Relaxed surfaces of LuCrO3 (Pnma)

Miller indices refer to the conventional cell with roughly a = 5.5 Å, b = 7.5 Å, c = 5.1 Å. A slab's termination, or an adsorbate's site, needn't be the most stable one. Unless it was free, the lattice is the bulk crystal's, which may come from another functional.

A (100) slab with CO added as an adsorbate (1 C, 16 Cr, 16 Lu and 49 O atoms), relaxed in r2SCAN+U with the first 24 atoms held:
82
Lattice="5.1673 7.4846 0 -5.1673 7.4846 0 0 0 25.6403" pbc="T T F"
O 0.799 3.899 6.58
O -4.368 7.326 6.58
O 0.796 7.324 6.583
O 0.796 11.386 6.583
Lu 0.111 1.87 7.22
O -2.064 5.613 7.151
O 3.103 5.612 7.15
Lu 0.112 9.355 7.221
Cr 2.458 3.838 7.509
Cr -2.71 7.387 7.509
Cr 2.456 7.385 7.509
Cr 2.456 11.324 7.509
O -3.005 9.355 7.609
O 2.163 9.355 7.608
Lu 0.013 5.61 7.673
Lu 0.013 13.1 7.673
O -1.012 3.292 8.542
O -1.012 7.934 8.544
O 4.155 7.933 8.543
O -1.012 10.776 8.544
O 1.661 4.169 9.181
O -3.507 7.056 9.181
O 1.662 7.057 9.182
O 1.662 11.653 9.183
Lu -2.4 9.355 9.798
Lu 2.767 9.354 9.797
O -0.591 5.612 9.898
O -0.592 13.097 9.897
Cr 0.014 3.761 10.175
Cr 0.014 7.464 10.175
Cr 0.014 11.247 10.176
Cr 0.014 14.947 10.176
O 0.634 1.869 10.363
O 0.635 9.356 10.364
Lu -2.645 5.613 10.633
Lu 2.524 5.612 10.633
O -1.565 3.295 11.284
O -1.565 7.929 11.284
O 3.601 7.927 11.284
O -1.566 10.783 11.285
O 1.018 4.185 11.855
O -4.15 7.037 11.857
O 1.018 7.04 11.856
O 1.017 11.673 11.858
Lu -0.061 1.866 12.508
Lu -0.061 9.359 12.508
O -1.947 5.612 12.775
O 3.217 5.613 12.78
Cr -2.569 3.721 12.964
Cr -2.569 7.504 12.963
Cr 2.597 7.503 12.966
Cr -2.57 11.206 12.966
O -3.175 9.355 13.24
O 1.993 9.355 13.241
Lu 0.184 5.613 13.338
Lu 0.182 13.097 13.353
O -0.927 3.303 13.963
O -0.928 7.923 13.963
O 4.248 7.901 13.958
O -0.919 10.808 13.958
O 1.568 4.189 14.596
O -3.592 7.038 14.597
O 1.567 7.036 14.596
O 1.576 11.672 14.597
O -0.435 5.613 15.514
Lu -2.568 9.344 15.463
Lu 2.6 9.363 15.464
Cr -0.125 3.648 15.629
Cr -0.125 7.578 15.63
Cr 5.042 7.582 15.636
Cr -0.124 11.126 15.635
O -0.4 13.096 15.564
Lu -2.48 5.613 15.92
Lu 2.686 5.614 15.919
O 0.524 1.874 15.993
O 0.525 9.351 15.993
O -1.781 3.587 16.568
O -1.782 7.637 16.568
O 3.388 7.657 16.559
O -1.779 11.049 16.56
C 1.778 5.448 18.318
O 1.574 5.324 19.414

A (100) slab with CO added as an adsorbate (1 C, 16 Cr, 16 Lu and 49 O atoms), relaxed in r2SCAN+U with the first 24 atoms held:
82
Lattice="5.1673 7.4846 0 -5.1673 7.4846 0 0 0 25.6403" pbc="T T F"
O 0.799 3.899 6.58
O -4.368 7.326 6.58
O 0.796 7.324 6.583
O 0.796 11.386 6.583
Lu 0.111 1.87 7.22
O -2.064 5.613 7.151
O 3.103 5.612 7.15
Lu 0.112 9.355 7.221
Cr 2.458 3.838 7.509
Cr -2.71 7.387 7.509
Cr 2.456 7.385 7.509
Cr 2.456 11.324 7.509
O -3.005 9.355 7.609
O 2.163 9.355 7.608
Lu 0.013 5.61 7.673
Lu 0.013 13.1 7.673
O -1.012 3.292 8.542
O -1.012 7.934 8.544
O 4.155 7.933 8.543
O -1.012 10.776 8.544
O 1.661 4.169 9.181
O -3.507 7.056 9.181
O 1.662 7.057 9.182
O 1.662 11.653 9.183
Lu -2.402 9.355 9.799
Lu 2.77 9.355 9.798
O -0.591 5.612 9.897
O -0.591 13.098 9.898
Cr 0.015 3.76 10.178
Cr -5.153 7.465 10.176
Cr 0.015 7.464 10.174
Cr 0.014 11.246 10.174
O 0.633 1.87 10.369
O 0.637 9.355 10.36
Lu -2.643 5.611 10.629
Lu 2.522 5.616 10.631
O -1.566 3.297 11.285
O -1.565 7.927 11.283
O 3.606 7.928 11.29
O -1.564 10.779 11.283
O 1.022 4.195 11.851
O -4.151 7.042 11.856
O 1.02 7.045 11.857
O 1.016 11.668 11.856
Lu -0.073 1.858 12.522
Lu -0.052 9.349 12.504
O -1.95 5.615 12.773
O 3.22 5.611 12.772
Cr -2.571 3.724 12.965
Cr -2.57 7.504 12.96
Cr 2.607 7.504 12.974
Cr -2.57 11.204 12.956
O -3.179 9.354 13.23
O 1.999 9.356 13.243
Lu 0.183 5.616 13.338
Lu 0.181 13.1 13.334
O -0.92 3.327 13.952
O -0.923 7.909 13.957
O 4.232 7.927 14.007
O -0.931 10.776 13.96
O 1.571 4.188 14.59
O -3.596 7.031 14.595
O 1.572 7.033 14.598
O 1.571 11.685 14.593
Lu -2.559 9.367 15.441
O -0.42 5.618 15.533
Lu 2.632 9.332 15.458
O -0.448 13.078 15.489
Cr -0.127 3.651 15.625
Cr -0.119 7.589 15.629
Cr -0.117 11.12 15.622
Cr 5.094 7.533 15.7
Lu -2.473 5.62 15.917
Lu 2.686 5.6 15.913
O 0.525 1.885 15.967
O 0.546 9.353 15.983
O -1.783 3.581 16.554
O 3.372 7.618 16.585
O -1.781 7.659 16.555
O -1.778 11.062 16.559
C -4.585 7.367 17.704
O -4.477 7.481 18.821

A (100) slab with H2O added as an adsorbate (16 Cr, 2 H, 16 Lu and 49 O atoms), relaxed in r2SCAN+U with the first 24 atoms held:
83
Lattice="5.1673 7.4846 0 -5.1673 7.4846 0 0 0 25.6403" pbc="T T F"
O 0.799 3.899 6.58
O -4.368 7.326 6.58
O 0.796 7.324 6.583
O 0.796 11.386 6.583
Lu 0.111 1.87 7.22
O -2.064 5.613 7.151
O 3.103 5.612 7.15
Lu 0.112 9.355 7.221
Cr 2.458 3.838 7.509
Cr -2.71 7.387 7.509
Cr 2.456 7.385 7.509
Cr 2.456 11.324 7.509
O -3.005 9.355 7.609
O 2.163 9.355 7.608
Lu 0.013 5.61 7.673
Lu 0.013 13.1 7.673
O -1.012 3.292 8.542
O -1.012 7.934 8.544
O 4.155 7.933 8.543
O -1.012 10.776 8.544
O 1.661 4.169 9.181
O -3.507 7.056 9.181
O 1.662 7.057 9.182
O 1.662 11.653 9.183
Lu -2.405 9.352 9.801
Lu 2.774 9.358 9.797
O -0.589 5.612 9.896
O -0.586 13.098 9.9
Cr 0.015 3.761 10.181
Cr -5.15 7.468 10.175
Cr 0.015 7.462 10.178
Cr 0.015 11.244 10.174
O 0.628 1.872 10.369
O 0.642 9.353 10.357
Lu -2.64 5.608 10.627
Lu 2.519 5.62 10.621
O -1.566 3.297 11.294
O -1.559 7.929 11.285
O 3.608 7.93 11.292
O -1.562 10.775 11.275
O 1.023 4.205 11.853
O 1.01 7.048 11.876
O -4.137 7.053 11.855
O 1.016 11.656 11.861
Lu -0.094 1.859 12.528
Lu -0.024 9.337 12.503
O 3.227 5.606 12.732
O -1.944 5.619 12.755
Cr -2.558 11.21 12.932
Cr -2.57 3.732 12.984
Cr -2.555 7.501 12.96
Cr 2.622 7.494 12.977
O -3.188 9.359 13.186
O 2.022 9.352 13.271
Lu 0.178 13.119 13.306
Lu 0.166 5.591 13.363
O -0.902 3.366 13.962
O -0.921 7.912 13.98
O 4.241 7.928 14.026
O -0.94 10.729 13.954
O 1.587 4.144 14.616
O 1.59 6.995 14.596
O -3.513 7.078 14.644
O 1.566 11.733 14.597
Lu -2.671 9.442 15.356
O -0.542 13.03 15.35
Lu 2.765 9.266 15.491
O -0.432 5.668 15.609
Cr 0.008 7.617 15.573
Cr -0.102 11.104 15.599
Cr -0.141 3.672 15.66
Cr -0.031 14.912 15.764
O 0.46 1.87 15.998
Lu -2.571 5.584 16.021
Lu 2.684 5.561 15.979
O 0.662 9.35 15.986
O -1.785 3.569 16.572
O 3.387 7.534 16.632
O -1.754 11.006 16.577
O -1.642 7.863 16.663
O -4.124 6.52 17.251
H -1.481 8.242 17.533
H -4.361 6.789 18.139

A (100) slab with H2O added as an adsorbate (16 Cr, 2 H, 16 Lu and 49 O atoms), relaxed in r2SCAN+U with the first 24 atoms held:
83
Lattice="5.1673 7.4846 0 -5.1673 7.4846 0 0 0 25.6403" pbc="T T F"
O 0.799 3.899 6.58
O -4.368 7.326 6.58
O 0.796 7.324 6.583
O 0.796 11.386 6.583
Lu 0.111 1.87 7.22
O -2.064 5.613 7.151
O 3.103 5.612 7.15
Lu 0.112 9.355 7.221
Cr 2.458 3.838 7.509
Cr -2.71 7.387 7.509
Cr 2.456 7.385 7.509
Cr 2.456 11.324 7.509
O -3.005 9.355 7.609
O 2.163 9.355 7.608
Lu 0.013 5.61 7.673
Lu 0.013 13.1 7.673
O -1.012 3.292 8.542
O -1.012 7.934 8.544
O 4.155 7.933 8.543
O -1.012 10.776 8.544
O 1.661 4.169 9.181
O -3.507 7.056 9.181
O 1.662 7.057 9.182
O 1.662 11.653 9.183
Lu -2.406 9.352 9.801
Lu 2.774 9.357 9.797
O -0.59 5.612 9.894
O -0.586 13.098 9.899
Cr 0.015 3.761 10.181
Cr -5.15 7.468 10.175
Cr 0.015 7.462 10.177
Cr 0.014 11.244 10.174
O 0.628 1.872 10.369
O 0.642 9.353 10.357
Lu -2.64 5.607 10.626
Lu 2.52 5.621 10.622
O -1.566 3.296 11.294
O -1.558 7.929 11.283
O 3.606 7.929 11.291
O -1.562 10.776 11.275
O 1.023 4.208 11.852
O 1.009 7.046 11.876
O -4.138 7.051 11.853
O 1.014 11.654 11.863
Lu -0.099 1.859 12.528
Lu -0.025 9.338 12.503
O 3.23 5.605 12.735
O -1.947 5.618 12.753
Cr -2.559 11.211 12.931
Cr -2.571 3.731 12.984
Cr -2.556 7.501 12.958
Cr 2.621 7.492 12.978
O -3.191 9.359 13.181
O 2.02 9.351 13.271
Lu 0.182 13.119 13.309
Lu 0.163 5.59 13.362
O -0.904 3.367 13.963
O -0.923 7.913 13.978
O 4.239 7.929 14.026
O -0.946 10.724 13.957
O 1.587 4.142 14.62
O 1.588 6.988 14.594
O -3.517 7.075 14.637
O 1.565 11.73 14.595
Lu -2.677 9.449 15.347
O -0.535 13.027 15.357
Lu 2.766 9.271 15.491
O -0.442 5.672 15.609
Cr 0.008 7.617 15.57
Cr -0.103 11.1 15.6
Cr -0.145 3.677 15.664
Cr -0.035 14.912 15.764
O 0.457 1.872 15.998
Lu -2.578 5.587 16.021
Lu 2.691 5.559 15.984
O 0.664 9.349 15.983
O -1.787 3.573 16.575
O 3.379 7.536 16.625
O -1.754 11.001 16.576
O -1.641 7.879 16.661
O -4.14 6.514 17.255
H -1.457 8.304 17.506
H -4.172 6.953 18.107

A (100) slab (16 Cr, 16 Lu and 48 O atoms), relaxed in r2SCAN+U with the first 24 atoms held:
80
Lattice="5.1673 7.4846 0 -5.1673 7.4846 0 0 0 25.6403" pbc="T T F"
O 0.799 3.899 6.58
O -4.368 7.326 6.58
O 0.796 7.324 6.583
O 0.796 11.386 6.583
Lu 0.111 1.87 7.22
O -2.064 5.613 7.151
O 3.103 5.612 7.15
Lu 0.112 9.355 7.221
Cr 2.458 3.838 7.509
Cr -2.71 7.387 7.509
Cr 2.456 7.385 7.509
Cr 2.456 11.324 7.509
O -3.005 9.355 7.609
O 2.163 9.355 7.608
Lu 0.013 5.61 7.673
Lu 0.013 13.1 7.673
O -1.012 3.292 8.542
O -1.012 7.934 8.544
O 4.155 7.933 8.543
O -1.012 10.776 8.544
O 1.661 4.169 9.181
O -3.507 7.056 9.181
O 1.662 7.057 9.182
O 1.662 11.653 9.183
Lu -2.4 9.355 9.798
Lu 2.767 9.355 9.798
O -0.591 5.612 9.897
O -0.591 13.097 9.897
Cr 0.014 3.761 10.175
Cr -5.153 7.464 10.176
Cr 0.014 7.464 10.175
Cr 0.014 11.246 10.176
O 0.635 1.87 10.363
O 0.635 9.355 10.364
Lu -2.643 5.613 10.633
Lu 2.523 5.613 10.632
O -1.565 3.297 11.284
O -1.566 7.928 11.284
O 3.602 7.929 11.284
O -1.565 10.782 11.284
O 1.019 4.186 11.855
O -4.149 7.039 11.856
O 1.019 7.039 11.855
O 1.018 11.671 11.856
Lu -0.06 1.871 12.508
Lu -0.06 9.355 12.508
O -1.949 5.613 12.776
O 3.219 5.613 12.775
Cr -2.569 3.721 12.965
Cr -2.57 7.503 12.965
Cr 2.598 7.504 12.965
Cr -2.57 11.207 12.965
O -3.174 9.355 13.242
O 1.993 9.355 13.243
Lu 0.184 5.613 13.343
Lu 0.184 13.096 13.343
O -0.921 3.317 13.956
O -0.922 7.909 13.957
O 4.245 7.911 13.958
O -0.922 10.8 13.958
O 1.572 4.193 14.597
O -3.597 7.033 14.598
O 1.572 7.035 14.598
O 1.572 11.675 14.598
O -0.423 5.613 15.53
Lu -2.572 9.354 15.467
Lu 2.595 9.355 15.468
O -0.424 13.097 15.532
Cr -0.127 3.644 15.631
Cr -0.127 7.582 15.631
Cr 5.038 7.581 15.631
Cr -0.128 11.129 15.632
Lu -2.473 5.613 15.922
Lu 2.693 5.612 15.923
O 0.518 1.87 15.988
O 0.518 9.355 15.99
O -1.785 3.582 16.559
O -1.787 7.643 16.559
O 3.38 7.643 16.56
O -1.787 11.066 16.559
